Relaxed crystal structures

AgZr6C3S6 (P-31m), relaxed in r2SCAN:
{"group": "P-31m", "cell": {"a": 6.039, "c": 9.479}, "sites": [["Zr", "6k", 0.3332, 0, 0.1392], ["S", "6k", 0.6658, 0, 0.3054], ["C", "1a", 0, 0, 0], ["C", "2c", "1/3", "2/3", 0], ["Ag", "1b", 0, 0, 0.5]]}

AgZr6P3S6 (P-31m), relaxed in r2SCAN:
{"group": "P-31m", "cell": {"a": 6.405, "c": 9.542}, "sites": [["Zr", "6k", 0.3352, 0, 0.1599], ["S", "6k", 0.6682, 0, 0.3151], ["P", "1a", 0, 0, 0], ["P", "2c", "1/3", "2/3", 0], ["Ag", "1b", 0, 0, 0.5]]}

Zr8O7NS8 (P-4m2), relaxed in r2SCAN:
{"group": "P-4m2", "cell": {"a": 7.239, "c": 6.356}, "sites": [["Zr", "4j", 0.2461, 0, 0.1869], ["Zr", "4k", 0.2511, 0.5, 0.1974], ["S", "4j", 0.2527, 0, 0.6241], ["S", "4k", 0.2523, 0.5, 0.6265], ["N", "1a", 0, 0, 0], ["O", "1b", 0.5, 0.5, 0], ["O", "2g", 0, 0.5, 0.0024], ["O", "4h", 0.2533, 0.2533, 0]]}

PdZr8P4Se8 (R-3m), relaxed in r2SCAN:
{"group": "R-3m", "cell": {"a": 7.511, "c": 27.97}, "sites": [["Zr", "6c", 0, 0, 0.3867], ["Zr", "18h", 0.4992, 0.5008, 0.387], ["Se", "6c", 0, 0, 0.222], ["Se", "18h", 0.502, 0.498, 0.2214], ["P", "3a", 0, 0, 0], ["P", "9e", 0.5, 0, 0], ["Pd", "3b", 0, 0, 0.5]]}

PdZr8As4Te8 (R-3m), relaxed in r2SCAN:
{"group": "R-3m", "cell": {"a": 7.877, "c": 29.665}, "sites": [["Zr", "6c", 0, 0, 0.3847], ["Zr", "18h", 0.4985, 0.5015, 0.3836], ["Te", "6c", 0, 0, 0.2213], ["Te", "18h", 0.5032, 0.4968, 0.2209], ["As", "3a", 0, 0, 0], ["As", "9e", 0.5, 0, 0], ["Pd", "3b", 0, 0, 0.5]]}

PtZr8P4Se8 (R-3m), relaxed in r2SCAN:
{"group": "R-3m", "cell": {"a": 7.513, "c": 27.636}, "sites": [["Zr", "6c", 0, 0, 0.3865], ["Zr", "18h", 0.4986, 0.5014, 0.3871], ["Se", "6c", 0, 0, 0.2209], ["Se", "18h", 0.5017, 0.4983, 0.22], ["P", "3a", 0, 0, 0], ["P", "9e", 0.5, 0, 0], ["Pt", "3b", 0, 0, 0.5]]}

PdZr8P4Se8 (R3m), relaxed in r2SCAN:
{"group": "R3m", "cell": {"a": 7.562, "c": 28.346}, "sites": [["Zr", "3a", 0, 0, 0.3861], ["Zr", "3a", 0, 0, 0.6177], ["Zr", "9b", 0.5015, 0.4985, 0.3933], ["Zr", "9b", 0.4984, 0.5016, 0.6182], ["Se", "3a", 0, 0, 0.2286], ["Se", "3a", 0, 0, 0.7819], ["Se", "9b", 0.5008, 0.4992, 0.2284], ["Se", "9b", 0.514, 0.486, 0.7818], ["P", "3a", 0, 0, 0.0053], ["P", "9b", 0.5028, 0.4972, 0.0047], ["Pd", "3a", 0, 0, 0.135]]}
